Relaxed structures from a DFT study of B on Ge's site at the perfect screw dislocation in Ge (Fd-3m)

They can include metastable forms and reference structures, such as a clean host or a free molecule. Learned potentials proposed many of the starting structures, and made any amorphous part.

The defect in the dipole's cell (BGe575, charge -1), relaxed in r2SCAN:
576
Lattice="21.2816 -19.7002 2.0054 20.7081 19.7002 -2.014 0 0 16.0607" pbc="T T T"
Ge 30.173 10.246 -1.006
Ge 27.839 9.471 -0.777
Ge 13.862 6.928 -0.668
Ge 13.859 9.393 -0.742
Ge 25.523 6.189 -0.564
Ge 16.183 10.214 -0.587
Ge 23.174 10.284 -0.568
Ge 16.179 12.673 -0.556
Ge 25.485 13.587 -0.608
Ge 18.552 6.14 -0.49
Ge 20.868 6.983 -0.479
Ge 20.854 9.443 -0.524
Ge 23.163 12.747 -0.516
Ge 18.494 13.508 -0.475
Ge 18.444 15.966 -0.354
Ge 18.588 3.682 -0.343
Ge 20.758 16.818 -0.321
Ge 20.709 19.274 -0.06
Ge 14.191 -0.473 0.05
Ge 16.449 0.382 -0.032
Ge 40.799 0.397 -0.001
Ge 5.834 0.47 0.084
Ge 30.087 0.506 0.278
Ge 25.787 -3.666 0.404
Ge 14.117 -2.938 0.374
Ge 5.713 2.92 0.372
Ge 36.067 3.612 0.394
Ge 28.117 -2.824 0.541
Ge 33.757 2.738 0.518
Ge 8.046 3.672 0.628
Ge 11.826 -6.298 0.746
Ge 11.836 -3.877 0.667
Ge 8.046 6.152 0.731
Ge 30.47 -6.961 0.865
Ge 31.352 6.962 0.874
Ge 31.359 9.425 0.949
Ge 10.359 9.426 1.008
Ge 9.472 -6.991 1.082
Ge 10.36 6.958 1.089
Ge 32.788 -6.159 1.22
Ge 29 6.261 1.208
Ge 12.695 10.202 1.236
Ge 32.766 -3.683 1.253
Ge 28.995 3.838 1.282
Ge 26.677 10.284 1.283
Ge 26.673 12.754 1.346
Ge 7.06 -2.777 1.438
Ge 12.752 2.803 1.403
Ge 15.045 6.12 1.392
Ge 17.357 9.405 1.438
Ge 24.348 9.469 1.422
Ge 15.01 13.483 1.444
Ge 15.069 3.656 1.547
Ge 22.041 6.167 1.537
Ge 17.369 6.946 1.49
Ge 24.358 7.009 1.455
Ge 19.675 10.245 1.482
Ge 19.663 12.704 1.527
Ge 21.977 13.545 1.517
Ge 4.744 -3.644 1.561
Ge 35.097 -2.955 1.571
Ge 26.712 2.912 1.585
Ge 10.754 -0.567 1.673
Ge 19.762 2.857 1.701
Ge 22.07 3.706 1.677
Ge 21.935 16.003 1.656
Ge 34.975 -0.504 1.866
Ge 26.64 0.449 1.912
Ge 17.543 -0.45 2.038
Ge 24.382 -0.402 1.994
Ge 2.284 0.435 1.986
Ge 12.971 0.373 1.963
Ge 19.846 0.403 1.982
Ge 37.292 0.364 1.98
Ge 6.971 -0.341 2.115
Ge 20.033 -16.847 2.27
Ge 22.339 -15.989 2.294
Ge 22.253 -3.7 2.3
Ge 17.6 -2.909 2.28
Ge 24.564 -2.848 2.34
Ge 22.319 -13.53 2.431
Ge 19.958 -7.002 2.439
Ge 22.274 -6.158 2.449
Ge 15.291 -3.755 2.384
Ge 37.252 2.814 2.35
Ge 4.541 3.739 2.386
Ge 17.654 -12.771 2.473
Ge 24.634 -12.686 2.509
Ge 17.649 -10.308 2.526
Ge 24.636 -10.225 2.544
Ge 19.967 -9.463 2.482
Ge 15.302 -6.214 2.523
Ge 15.335 -13.618 2.565
Ge 26.963 -6.921 2.621
Ge 10.624 -2.894 2.613
Ge 12.985 -9.501 2.733
Ge 26.953 -9.38 2.685
Ge 12.989 -7.049 2.74
Ge 29.322 -3.654 2.696
Ge 32.548 3.63 2.653
Ge 29.302 -6.127 2.813
Ge 9.2 3.008 2.762
Ge 32.545 6.1 2.8
Ge 30.106 0.579 2.921
Ge 9.101 0.597 3.047
Ge 30.175 10.26 3.015
Ge 33.975 -7.046 3.231
Ge 8.297 -6.133 3.162
Ge 30.198 2.989 3.208
Ge 11.548 6.119 3.17
Ge 8.312 -3.657 3.282
Ge 31.638 -2.9 3.327
Ge 11.552 3.647 3.314
Ge 27.848 7.008 3.281
Ge 13.861 9.404 3.299
Ge 27.845 9.471 3.269
Ge 13.871 6.939 3.363
Ge 16.188 10.217 3.432
Ge 23.169 10.276 3.445
Ge 25.48 13.574 3.395
Ge 18.544 6.132 3.523
Ge 25.524 6.195 3.46
Ge 20.861 6.977 3.532
Ge 20.85 9.437 3.488
Ge 16.176 12.675 3.464
Ge 23.16 12.737 3.496
Ge 18.491 13.515 3.544
Ge 36.272 -3.758 3.58
Ge 3.534 -2.84 3.628
Ge 16.26 2.828 3.618
Ge 25.546 3.737 3.589
Ge 38.579 -2.916 3.691
Ge 23.24 2.889 3.707
Ge 18.576 3.672 3.668
Ge 18.463 15.976 3.682
Ge 20.768 16.824 3.706
Ge 38.529 -0.458 3.931
Ge 27.976 -0.349 3.864
Ge 3.374 -0.395 3.983
Ge 21.01 -0.422 4.022
Ge 16.309 0.378 3.989
Ge 23.294 0.434 3.991
Ge 33.967 0.363 4.005
Ge 40.83 0.398 3.987
Ge 20.689 19.278 3.987
Ge 13.99 -0.488 4.099
Ge 5.633 0.457 4.066
Ge 23.518 -16.811 4.273
Ge 18.857 -16.034 4.315
Ge 18.775 -3.731 4.303
Ge 21.085 -2.878 4.279
Ge 31.755 -0.584 4.297
Ge 21.148 -12.723 4.45
Ge 18.793 -6.19 4.44
Ge 25.755 -3.642 4.424
Ge 14.113 -2.937 4.387
Ge 5.711 2.922 4.389
Ge 36.065 3.639 4.424
Ge 18.832 -13.572 4.459
Ge 25.807 -13.503 4.519
Ge 21.143 -10.261 4.493
Ge 23.462 -9.418 4.536
Ge 16.478 -7.032 4.517
Ge 23.459 -6.954 4.484
Ge 28.072 -2.783 4.546
Ge 14.165 -12.794 4.622
Ge 16.48 -9.492 4.55
Ge 25.78 -6.11 4.582
Ge 11.78 -3.689 4.643
Ge 33.747 2.791 4.567
Ge 28.128 -12.686 4.694
Ge 14.165 -10.337 4.69
Ge 28.131 -10.228 4.71
Ge 11.781 -6.17 4.747
Ge 7.99 3.861 4.684
Ge 8.001 6.281 4.763
Ge 30.468 -6.982 4.896
Ge 31.358 6.944 4.878
Ge 30.46 -9.443 4.966
Ge 10.364 9.435 5.029
Ge 31.356 9.412 4.958
Ge 9.466 -6.972 5.108
Ge 10.356 6.973 5.1
Ge 32.823 -6.293 5.229
Ge 29.044 6.141 5.24
Ge 32.826 -3.874 5.31
Ge 29.048 3.661 5.343
Ge 12.692 10.221 5.284
Ge 26.66 10.307 5.297
Ge 7.066 -2.819 5.42
Ge 15.044 6.106 5.418
Ge 24.342 9.469 5.438
Ge 26.656 12.765 5.365
Ge 12.763 2.764 5.452
Ge 22.033 6.17 5.55
Ge 17.369 6.939 5.508
Ge 24.349 7.008 5.472
Ge 17.358 9.401 5.456
Ge 19.678 10.244 5.498
Ge 19.667 12.705 5.542
Ge 15.012 13.485 5.469
Ge 21.984 13.549 5.53
Ge 4.745 -3.664 5.563
Ge 35.107 -2.944 5.595
Ge 26.715 2.913 5.604
Ge 15.078 3.635 5.573
Ge 9.069 0.551 5.69
Ge 19.754 2.858 5.712
Ge 22.062 3.711 5.687
Ge 21.945 16.01 5.679
Ge 35.183 -0.48 5.922
Ge 26.843 0.464 5.896
Ge 17.537 -0.454 6.001
Ge 6.853 -0.389 5.979
Ge 24.522 -0.393 6.004
Ge 19.822 0.402 5.97
Ge 37.44 0.371 6.004
Ge 12.854 0.328 6.128
Ge 2.283 0.434 6.055
Ge 20.044 -16.848 6.281
Ge 22.35 -15.996 6.305
Ge 22.262 -3.688 6.327
Ge 17.591 -2.91 6.282
Ge 22.327 -13.536 6.445
Ge 15.286 -3.761 6.4
Ge 24.58 -2.838 6.384
Ge 37.276 2.816 6.356
Ge 4.539 3.741 6.399
Ge 17.658 -12.758 6.493
Ge 24.642 -12.691 6.524
Ge 17.653 -10.297 6.544
Ge 19.971 -9.454 6.502
Ge 19.965 -6.994 6.458
Ge 15.301 -6.22 6.529
Ge 22.282 -6.149 6.468
Ge 15.339 -13.6 6.593
Ge 24.636 -10.232 6.559
Ge 26.957 -6.948 6.632
Ge 9.201 2.877 6.63
Ge 12.979 -9.501 6.717
Ge 26.961 -9.415 6.695
Ge 12.979 -7.039 6.703
Ge 29.28 -3.659 6.692
Ge 32.51 3.631 6.706
Ge 29.282 -6.131 6.832
Ge 10.625 -3.022 6.776
Ge 32.525 6.106 6.826
Ge 31.723 -0.625 6.941
Ge 30.173 10.246 7.024
Ge 10.725 -0.612 7.061
Ge 8.277 -6.13 7.187
Ge 11.528 6.117 7.18
Ge 33.97 -7.024 7.306
Ge 8.273 -3.659 7.33
Ge 31.631 -3.031 7.262
Ge 11.511 3.642 7.298
Ge 27.838 7.018 7.25
Ge 13.857 9.397 7.327
Ge 27.839 9.471 7.255
Ge 30.201 2.866 7.375
Ge 13.861 6.93 7.38
Ge 16.185 10.211 7.448
Ge 25.485 13.586 7.423
Ge 18.553 6.14 7.542
Ge 25.523 6.19 7.468
Ge 20.855 9.443 7.507
Ge 23.174 10.284 7.462
Ge 16.179 12.669 7.483
Ge 23.163 12.747 7.515
Ge 36.27 -3.758 7.601
Ge 3.554 -2.843 7.64
Ge 16.281 2.83 7.645
Ge 25.539 3.732 7.608
Ge 20.868 6.983 7.551
Ge 18.492 13.51 7.56
Ge 38.573 -2.913 7.719
Ge 23.231 2.889 7.713
Ge 18.588 3.682 7.688
Ge 18.443 15.967 7.71
Ge 20.757 16.819 7.725
Ge 33.85 0.313 7.878
Ge 38.525 -0.459 8.003
Ge 3.514 -0.393 8.008
Ge 20.985 -0.422 8.01
Ge 27.863 -0.404 8.032
Ge 16.449 0.382 7.998
Ge 23.288 0.432 7.956
Ge 40.807 0.402 8.032
Ge 20.709 19.276 7.977
Ge 14.191 -0.473 8.08
Ge 5.833 0.472 8.115
Ge 23.514 -16.807 8.301
Ge 18.871 -16.024 8.326
Ge 18.76 -3.726 8.314
Ge 21.067 -2.877 8.29
Ge 30.076 0.54 8.316
Ge 14.117 -2.939 8.403
Ge 5.714 2.922 8.403
Ge 36.073 3.619 8.426
Ge 18.841 -13.566 8.471
Ge 25.811 -13.5 8.545
Ge 21.155 -12.721 8.461
Ge 21.147 -10.261 8.507
Ge 16.468 -7.031 8.534
Ge 23.46 -6.958 8.5
Ge 18.783 -6.187 8.454
Ge 25.785 -3.659 8.456
Ge 33.76 2.748 8.549
Ge 14.149 -12.78 8.642
Ge 16.474 -9.492 8.567
Ge 23.465 -9.418 8.551
Ge 25.782 -6.122 8.598
Ge 28.12 -2.825 8.633
Ge 14.147 -10.311 8.704
Ge 11.836 -3.877 8.696
Ge 8.046 3.676 8.659
Ge 28.124 -12.661 8.762
Ge 28.13 -10.207 8.757
Ge 11.826 -6.298 8.776
Ge 8.048 6.157 8.764
Ge 30.469 -6.961 8.916
Ge 31.352 6.963 8.906
Ge 30.465 -9.429 8.985
Ge 10.361 9.434 9.047
Ge 31.359 9.425 8.98
Ge 9.472 -6.991 9.112
Ge 10.361 6.965 9.123
Ge 29 6.263 9.246
Ge 32.787 -6.162 9.272
Ge 28.994 3.841 9.327
Ge 12.681 10.249 9.292
Ge 26.677 10.284 9.315
Ge 32.761 -3.69 9.438
Ge 12.753 2.802 9.435
Ge 15.047 6.116 9.429
Ge 26.673 12.754 9.377
Ge 7.06 -2.776 9.469
Ge 17.37 6.947 9.522
Ge 24.358 7.009 9.486
Ge 17.358 9.406 9.472
Ge 24.349 9.469 9.452
Ge 19.676 10.245 9.514
Ge 14.999 13.488 9.471
Ge 21.977 13.545 9.548
Ge 4.745 -3.644 9.592
Ge 35.1 -2.953 9.617
Ge 26.711 2.911 9.618
Ge 15.071 3.652 9.581
Ge 22.042 6.167 9.567
Ge 19.662 12.704 9.56
Ge 10.754 -0.567 9.704
Ge 19.763 2.857 9.732
Ge 22.07 3.706 9.707
Ge 21.94 16.003 9.694
Ge 34.977 -0.503 9.913
Ge 26.642 0.447 9.944
Ge 24.382 -0.402 10.025
Ge 2.285 0.438 10.019
Ge 12.971 0.372 9.994
Ge 19.845 0.403 10.013
Ge 37.293 0.366 10.014
Ge 17.543 -0.452 10.067
Ge 6.971 -0.341 10.145
Ge 20.038 -16.842 10.302
Ge 22.344 -15.985 10.326
Ge 22.243 -3.7 10.333
Ge 17.598 -2.91 10.309
Ge 15.29 -3.756 10.413
Ge 24.549 -2.848 10.38
Ge 37.254 2.816 10.382
Ge 4.545 3.747 10.417
Ge 22.322 -13.526 10.463
Ge 17.656 -12.769 10.504
Ge 24.637 -12.682 10.54
Ge 19.967 -9.462 10.513
Ge 19.958 -7.002 10.469
Ge 22.272 -6.158 10.48
Ge 15.336 -13.613 10.596
Ge 17.649 -10.307 10.557
Ge 24.64 -10.222 10.576
Ge 15.302 -6.214 10.553
Ge 10.624 -2.894 10.643
Ge 26.957 -9.373 10.718
Ge 26.968 -6.916 10.653
Ge 32.549 3.627 10.688
Ge 12.985 -9.501 10.764
Ge 12.989 -7.05 10.77
Ge 29.424 -3.657 10.79
Ge 9.2 3.009 10.792
Ge 32.544 6.098 10.831
Ge 29.305 -6.121 10.867
Ge 30.121 0.548 10.959
Ge 30.175 10.261 11.046
Ge 9.101 0.598 11.076
Ge 8.298 -6.133 11.192
Ge 30.205 2.965 11.241
Ge 11.549 6.12 11.2
Ge 33.944 -6.984 11.328
Ge 8.313 -3.657 11.312
Ge 11.552 3.648 11.344
Ge 27.848 7.01 11.316
Ge 13.857 9.413 11.33
Ge 27.845 9.472 11.302
Ge 13.87 6.945 11.394
Ge 25.481 13.574 11.425
Ge 25.524 6.195 11.491
Ge 20.851 9.436 11.519
Ge 16.185 10.223 11.462
Ge 23.17 10.276 11.475
Ge 16.166 12.682 11.496
Ge 23.161 12.736 11.526
Ge 31.785 -3.024 11.642
Ge 16.263 2.822 11.648
Ge 25.545 3.737 11.62
Ge 18.545 6.132 11.554
Ge 20.862 6.976 11.562
Ge 18.484 13.516 11.574
Ge 36.213 -3.762 11.657
Ge 38.533 -2.92 11.743
Ge 3.537 -2.84 11.661
Ge 23.239 2.89 11.738
Ge 18.577 3.672 11.699
Ge 18.452 15.976 11.713
Ge 20.761 16.823 11.736
Ge 27.98 -0.363 11.893
Ge 38.518 -0.463 11.97
Ge 3.376 -0.394 12.015
Ge 16.31 0.374 12.019
Ge 23.293 0.435 12.021
Ge 40.821 0.395 12.021
Ge 20.687 19.277 12.017
Ge 13.991 -0.489 12.129
Ge 21.009 -0.423 12.052
Ge 33.961 0.357 12.051
Ge 5.634 0.46 12.096
Ge 23.521 -16.806 12.306
Ge 18.858 -16.033 12.346
Ge 18.769 -3.732 12.334
Ge 21.077 -2.879 12.311
Ge 31.765 -0.617 12.347
Ge 25.757 -3.644 12.448
Ge 14.114 -2.938 12.418
Ge 5.712 2.924 12.42
Ge 18.832 -13.572 12.49
Ge 21.149 -12.723 12.481
Ge 21.143 -10.261 12.524
Ge 16.477 -7.032 12.548
Ge 23.458 -6.955 12.514
Ge 18.792 -6.191 12.471
Ge 36.065 3.638 12.454
Ge 25.816 -13.492 12.551
Ge 16.479 -9.493 12.582
Ge 23.462 -9.418 12.566
Ge 25.777 -6.111 12.612
Ge 28.079 -2.797 12.576
Ge 33.753 2.785 12.596
Ge 14.165 -12.795 12.654
Ge 28.139 -12.664 12.725
Ge 14.164 -10.338 12.721
Ge 28.153 -10.2 12.742
Ge 11.78 -3.69 12.673
Ge 7.991 3.865 12.713
Ge 11.781 -6.17 12.778
Ge 8.004 6.287 12.792
Ge 30.532 -6.919 12.93
Ge 31.358 6.942 12.91
Ge 30.485 -9.392 12.999
Ge 31.356 9.41 12.989
Ge 9.466 -6.972 13.139
Ge 10.358 6.982 13.127
Ge 10.369 9.445 13.052
Ge 32.826 -5.97 13.266
Ge 29.046 6.133 13.27
Ge 12.683 10.268 13.292
Ge 26.659 10.31 13.328
B 32.832 -3.867 13.367
Ge 7.071 -2.818 13.45
Ge 29.054 3.649 13.373
Ge 15.047 6.099 13.44
Ge 26.656 12.767 13.396
Ge 12.764 2.763 13.482
Ge 17.368 6.941 13.537
Ge 24.349 7.009 13.503
Ge 17.358 9.404 13.483
Ge 24.343 9.469 13.469
Ge 19.678 10.243 13.527
Ge 14.999 13.494 13.502
Ge 4.751 -3.664 13.593
Ge 34.833 -3.062 13.6
Ge 26.716 2.911 13.633
Ge 15.079 3.63 13.6
Ge 22.033 6.17 13.581
Ge 19.666 12.704 13.568
Ge 21.984 13.548 13.559
Ge 9.071 0.552 13.719
Ge 19.754 2.858 13.742
Ge 22.061 3.712 13.718
Ge 21.95 16.009 13.702
Ge 35.141 -0.577 13.949
Ge 26.844 0.462 13.92
Ge 17.537 -0.456 14.032
Ge 6.855 -0.388 14.009
Ge 24.522 -0.394 14.033
Ge 37.393 0.328 14.035
Ge 19.822 0.402 14
Ge 2.281 0.433 14.085
Ge 12.854 0.327 14.158
Ge 20.04 -16.852 14.313
Ge 22.346 -15.998 14.337
Ge 17.59 -2.911 14.315
Ge 15.285 -3.762 14.432
Ge 22.259 -3.69 14.354
Ge 24.576 -2.841 14.404
Ge 37.255 2.784 14.386
Ge 4.538 3.74 14.429
Ge 22.326 -13.538 14.475
Ge 17.657 -12.759 14.523
Ge 19.97 -9.455 14.532
Ge 19.963 -6.995 14.489
Ge 22.281 -6.15 14.498
Ge 15.34 -13.602 14.625
Ge 24.641 -12.692 14.555
Ge 17.652 -10.299 14.575
Ge 24.637 -10.233 14.588
Ge 15.301 -6.22 14.56
Ge 12.979 -9.502 14.748
Ge 26.962 -9.414 14.723
Ge 12.979 -7.04 14.734
Ge 26.957 -6.951 14.659
Ge 29.334 -3.656 14.689
Ge 9.201 2.878 14.658
Ge 32.514 3.625 14.732
Ge 29.276 -6.125 14.844
Ge 10.626 -3.021 14.807
Ge 32.525 6.101 14.856
Ge 31.768 -3.125 15.032
Ge 31.733 -0.674 14.96
Ge 10.725 -0.611 15.091
Ge 8.277 -6.129 15.217
Ge 11.528 6.118 15.204
Ge 33.948 -6.964 15.277
Ge 11.511 3.642 15.326
Ge 27.838 7.018 15.277
Ge 8.274 -3.659 15.36
Ge 30.21 2.841 15.401
Ge 36.204 -3.75 15.572
Ge 25.54 3.731 15.636
Ge 38.529 -2.919 15.729
Ge 3.558 -2.844 15.666
Ge 16.281 2.829 15.674
Ge 23.231 2.889 15.743
Ge 33.841 0.301 15.894
Ge 38.517 -0.467 16.027
Ge 3.515 -0.395 16.036
Ge 20.986 -0.423 16.04
Ge 23.288 0.432 15.985
Ge 27.857 -0.398 16.058
Ge 23.512 -16.808 16.331
Ge 18.761 -3.725 16.345
Ge 21.07 -2.877 16.32
Ge 18.853 -16.043 16.356
Ge 18.833 -13.58 16.501
Ge 21.148 -12.729 16.491
Ge 21.144 -10.268 16.536
Ge 23.457 -6.962 16.53
Ge 18.783 -6.187 16.485
Ge 25.811 -13.501 16.574
Ge 16.473 -9.492 16.598
Ge 23.462 -9.423 16.579
Ge 16.467 -7.032 16.565
Ge 25.779 -6.128 16.623
Ge 14.148 -12.782 16.672
Ge 14.146 -10.312 16.735
Ge 28.124 -12.662 16.791
Ge 28.13 -10.208 16.785
Ge 30.465 -9.428 17.009
